Relaxed structures from a DFT study of Co(Me-amd)2 adsorbed on Si-terminated CoSi2(111)

They can include metastable forms and reference structures, such as a clean host or a free molecule. Learned potentials proposed many of the starting structures, and made any amorphous part.

A slab (C8Co49H18N4Si96), relaxed in rev-vdW-DF2 with the first 72 atoms held:
175
Lattice="13.1029 0 0 -6.5515 11.3475 0 0 0 27.5" pbc="T T F"
Si 4.368 0 6
Si 10.919 0 6
Si 1.092 1.891 6
Si 7.643 1.891 6
Si -2.184 3.783 6
Si 4.368 3.783 6
Si 1.092 5.674 6
Si 7.643 5.674 6
Si -2.184 7.565 6
Si 4.368 7.565 6
Si -5.46 9.456 6
Si 1.092 9.456 6
Co 2.184 0 6.772
Co 8.735 0 6.772
Co -1.092 1.891 6.772
Co 5.46 1.891 6.772
Co 2.184 3.783 6.772
Co 8.735 3.783 6.772
Co -1.092 5.674 6.772
Co 5.459 5.674 6.772
Co -4.368 7.565 6.772
Co 2.184 7.565 6.772
Co -1.092 9.456 6.772
Co 5.459 9.456 6.772
Si 0 0 7.544
Si 6.551 0 7.544
Si 3.276 1.891 7.544
Si 9.827 1.891 7.544
Si 0 3.783 7.544
Si 6.551 3.783 7.544
Si -3.276 5.674 7.544
Si 3.276 5.674 7.544
Si 0 7.565 7.544
Si 6.551 7.565 7.544
Si -3.276 9.456 7.544
Si 3.276 9.456 7.544
Si 2.184 0 9.088
Si 8.735 0 9.088
Si -1.092 1.891 9.088
Si 5.46 1.891 9.088
Si 2.184 3.783 9.088
Si 8.735 3.783 9.088
Si -1.092 5.674 9.088
Si 5.459 5.674 9.088
Si -4.368 7.565 9.088
Si 2.184 7.565 9.088
Si -1.092 9.456 9.088
Si 5.459 9.456 9.088
Co 0 0 9.861
Co 6.551 0 9.861
Co 3.276 1.891 9.861
Co 9.827 1.891 9.861
Co 0 3.783 9.861
Co 6.551 3.783 9.861
Co -3.276 5.674 9.861
Co 3.276 5.674 9.861
Co 0 7.565 9.861
Co 6.551 7.565 9.861
Co -3.276 9.456 9.861
Co 3.276 9.456 9.861
Si 4.368 0 10.633
Si 10.919 0 10.633
Si 1.092 1.891 10.633
Si 7.643 1.891 10.633
Si -2.184 3.783 10.633
Si 4.368 3.783 10.633
Si 1.092 5.674 10.633
Si 7.643 5.674 10.633
Si -2.184 7.565 10.633
Si 4.368 7.565 10.633
Si -5.46 9.456 10.633
Si 1.092 9.456 10.633
Si 3.271 1.883 12.175
Si 9.828 1.885 12.186
Si 0.002 3.775 12.178
Si 6.548 3.776 12.184
Si 3.274 5.666 12.183
Si 9.83 5.664 12.187
Si 0.003 7.557 12.186
Si 6.556 7.564 12.188
Si -3.28 9.457 12.186
Si 3.277 9.451 12.183
Si -6.549 11.342 12.175
Si -0.008 11.343 12.189
Co 1.09 1.889 12.939
Co 7.645 1.886 12.938
Co -2.178 3.771 12.944
Co 4.362 3.778 12.937
Co 1.095 5.662 12.943
Co 7.645 5.666 12.941
Co -2.186 7.565 12.928
Co 4.367 7.557 12.936
Co 1.093 9.45 12.942
Co 4.37 11.345 12.937
Co -5.455 9.462 12.954
Co -2.197 11.342 12.952
Si 5.449 1.888 13.695
Si 12.009 1.876 13.73
Si 2.193 3.775 13.73
Si 8.738 3.775 13.714
Si -1.092 5.671 13.701
Si 5.458 5.665 13.709
Si -4.365 7.561 13.712
Si 2.185 7.557 13.714
Si -1.094 9.451 13.712
Si 5.464 9.46 13.697
Si 2.19 11.343 13.711
Si 2.181 0.001 13.752
Si 1.098 1.875 15.211
Si 7.649 1.888 15.248
Si 10.92 3.746 15.246
Si 1.121 5.652 15.247
Si -2.184 7.566 15.239
Si 4.368 7.559 15.246
Si 4.35 0.007 15.281
Si 4.368 3.77 15.265
Si 7.659 5.661 15.256
Si 1.095 9.435 15.257
Si -5.455 9.477 15.284
Si 4.375 11.338 15.264
Co -1.05 1.826 16.044
Co 5.453 1.886 15.98
Co 2.212 3.708 16.043
Co 8.754 3.77 16.022
Co -1.096 5.676 15.997
Co 5.468 5.667 16.005
Co 2.184 7.538 16.021
Co -4.36 7.567 16.01
Co -1.099 9.45 16.011
Co 5.465 9.458 15.982
Co 2.183 11.336 16.008
Co 2.168 0.029 16.083
Si -0.044 3.849 16.612
Si 6.551 7.55 16.643
Si 0.01 11.341 16.646
Si 9.828 1.868 16.671
Si 6.563 3.771 16.685
Si -3.275 5.679 16.691
Si 3.294 5.655 16.666
Si -0.006 7.565 16.692
Si 3.275 9.437 16.685
Si -3.278 9.458 16.701
Si 3.314 1.798 16.973
Si -6.489 11.269 16.975
Co 0.919 2.188 17.665
N 3.688 1.765 18.766
H 7.546 9.142 18.769
N 6.452 10.921 18.765
H -1.876 11.273 18.773
N -0.443 1.806 19.083
N 1.936 3.194 19.073
H -1.189 3.772 19.083
H 0.629 4.841 19.053
C 4.659 0.855 19.361
H 5.683 1.266 19.374
H 5.881 8.944 19.372
C 6.752 9.623 19.358
C 12.472 0.574 19.505
C 3.093 2.734 19.5
H 10.753 2.567 19.647
H 2.248 5.22 19.648
C -1.284 2.85 19.665
C 1.459 4.449 19.651
H 10.554 0.452 20.426
H 4.354 0.588 20.384
H 4.178 4.323 20.414
H 7.136 9.751 20.381
C 11.608 0.265 20.696
H -0.999 3.07 20.709
C 3.794 3.326 20.691
H 1.105 4.314 20.688
H 4.647 2.717 21.004
H 5.141 10.564 20.997
H 3.114 3.46 21.543
H 11.847 0.908 21.554

A slab (C8Co49H18N4Si96), relaxed in rev-vdW-DF2 with the first 72 atoms held:
175
Lattice="13.1029 0 0 -6.5515 11.3475 0 0 0 27.5" pbc="T T F"
Si 4.368 0 6
Si 10.919 0 6
Si 1.092 1.891 6
Si 7.643 1.891 6
Si -2.184 3.783 6
Si 4.368 3.783 6
Si 1.092 5.674 6
Si 7.643 5.674 6
Si -2.184 7.565 6
Si 4.368 7.565 6
Si -5.46 9.456 6
Si 1.092 9.456 6
Co 2.184 0 6.772
Co 8.735 0 6.772
Co -1.092 1.891 6.772
Co 5.46 1.891 6.772
Co 2.184 3.783 6.772
Co 8.735 3.783 6.772
Co -1.092 5.674 6.772
Co 5.459 5.674 6.772
Co -4.368 7.565 6.772
Co 2.184 7.565 6.772
Co -1.092 9.456 6.772
Co 5.459 9.456 6.772
Si 0 0 7.544
Si 6.551 0 7.544
Si 3.276 1.891 7.544
Si 9.827 1.891 7.544
Si 0 3.783 7.544
Si 6.551 3.783 7.544
Si -3.276 5.674 7.544
Si 3.276 5.674 7.544
Si 0 7.565 7.544
Si 6.551 7.565 7.544
Si -3.276 9.456 7.544
Si 3.276 9.456 7.544
Si 2.184 0 9.088
Si 8.735 0 9.088
Si -1.092 1.891 9.088
Si 5.46 1.891 9.088
Si 2.184 3.783 9.088
Si 8.735 3.783 9.088
Si -1.092 5.674 9.088
Si 5.459 5.674 9.088
Si -4.368 7.565 9.088
Si 2.184 7.565 9.088
Si -1.092 9.456 9.088
Si 5.459 9.456 9.088
Co 0 0 9.861
Co 6.551 0 9.861
Co 3.276 1.891 9.861
Co 9.827 1.891 9.861
Co 0 3.783 9.861
Co 6.551 3.783 9.861
Co -3.276 5.674 9.861
Co 3.276 5.674 9.861
Co 0 7.565 9.861
Co 6.551 7.565 9.861
Co -3.276 9.456 9.861
Co 3.276 9.456 9.861
Si 4.368 0 10.633
Si 10.919 0 10.633
Si 1.092 1.891 10.633
Si 7.643 1.891 10.633
Si -2.184 3.783 10.633
Si 4.368 3.783 10.633
Si 1.092 5.674 10.633
Si 7.643 5.674 10.633
Si -2.184 7.565 10.633
Si 4.368 7.565 10.633
Si -5.46 9.456 10.633
Si 1.092 9.456 10.633
Si 3.276 1.889 12.187
Si 9.824 1.882 12.183
Si -0.003 3.777 12.185
Si 6.549 3.782 12.185
Si 3.273 5.677 12.184
Si 9.827 5.67 12.185
Si -0.001 7.562 12.177
Si 6.551 7.561 12.184
Si -3.275 9.452 12.183
Si 3.274 9.454 12.187
Si -6.552 11.346 12.184
Si -0.001 11.341 12.178
Co 1.093 1.89 12.942
Co 7.641 1.889 12.939
Co 4.363 3.789 12.935
Co 10.914 3.771 12.934
Co 1.091 5.669 12.939
Co 7.644 5.671 12.943
Co -2.185 7.562 12.947
Co 4.369 7.564 12.94
Co -5.459 9.454 12.935
Co -2.185 11.343 12.947
Co 4.369 11.343 12.939
Co 1.093 9.452 12.952
Si 8.73 0.001 13.709
Si 5.458 1.889 13.696
Si 12.011 1.887 13.722
Si 2.183 3.777 13.72
Si 8.735 3.783 13.719
Si -1.092 5.67 13.699
Si 5.459 5.673 13.723
Si -4.37 7.567 13.716
Si 2.179 7.558 13.711
Si -1.088 9.452 13.705
Si 5.459 9.454 13.719
Si -4.37 11.341 13.714
Si 4.364 3.792 15.247
Si 10.916 3.772 15.245
Si 7.629 9.455 15.248
Si 10.919 0.003 15.252
Si 1.085 1.881 15.257
Si 7.646 1.902 15.259
Si 1.095 5.659 15.258
Si 7.638 5.683 15.256
Si -2.188 7.564 15.264
Si 4.368 7.559 15.253
Si 1.101 9.453 15.279
Si -2.189 11.346 15.265
Co 8.729 0.006 16.007
Co 5.454 1.893 15.983
Co 12.005 1.887 16.032
Co 2.182 3.77 16.026
Co 8.735 3.79 16.025
Co -1.097 5.667 15.987
Co 5.456 5.674 16.033
Co -4.373 7.579 16.019
Co 2.177 7.551 16.008
Co -1.071 9.453 15.988
Co 5.453 9.454 16.024
Co -4.374 11.33 16.016
Si 6.548 0.024 16.729
Si 3.277 1.884 16.659
Si 9.82 1.894 16.699
Si -0.006 3.782 16.682
Si 6.547 3.778 16.681
Si -3.274 5.677 16.665
Si 3.271 5.667 16.7
Si -0.003 7.537 16.731
Si 6.546 7.566 16.705
Si -3.241 9.457 16.709
Si 3.276 9.454 16.662
Si 6.546 11.344 16.703
N -0.226 7.81 18.609
Co -1.418 9.455 18.604
N -0.229 11.104 18.606
H 1.788 8.335 18.919
H 1.788 10.595 18.924
C 5.222 0.459 19.196
C -1.32 7.107 19.207
N -2.323 7.929 19.234
H -4.402 8.093 19.159
N -2.33 10.98 19.222
H 6.101 2.403 19.313
H -0.421 5.173 19.318
H -4.394 10.672 19.27
C 1.005 7.756 19.426
C 0.999 11.17 19.426
H 7.911 0.862 19.508
H 1.374 6.721 19.511
H 2.65 0.992 19.629
H 4.379 2.348 19.745
H -2.142 5.202 19.749
C 5.331 1.806 19.82
C -1.198 5.758 19.828
H 9.283 6.553 19.831
C -3.627 7.635 19.791
C -3.635 11.282 19.778
H 0.816 8.166 20.431
H 0.81 10.763 20.432
H -3.692 8.054 20.809
H 5.593 1.716 20.89
H -0.937 5.846 20.898
H -3.639 11.053 20.857
